Relaxed crystal structures

Ti7Si4N13 (R-3m), relaxed in PBEsol:
{"group": "R-3m", "cell": {"a": 2.946, "c": 94.987}, "sites": [["Ti", "3a", 0, 0, 0], ["N", "6c", 0, 0, 0.3204], ["Ti", "6c", 0, 0, 0.3591], ["N", "6c", 0, 0, 0.0375], ["Si", "6c", 0, 0, 0.0559], ["N", "6c", 0, 0, 0.2723], ["N", "3b", 0, 0, 0.5], ["Ti", "6c", 0, 0, 0.1796], ["N", "6c", 0, 0, 0.141], ["Ti", "6c", 0, 0, 0.4614], ["N", "6c", 0, 0, 0.217], ["Si", "6c", 0, 0, 0.2353], ["N", "6c", 0, 0, 0.0928]]}
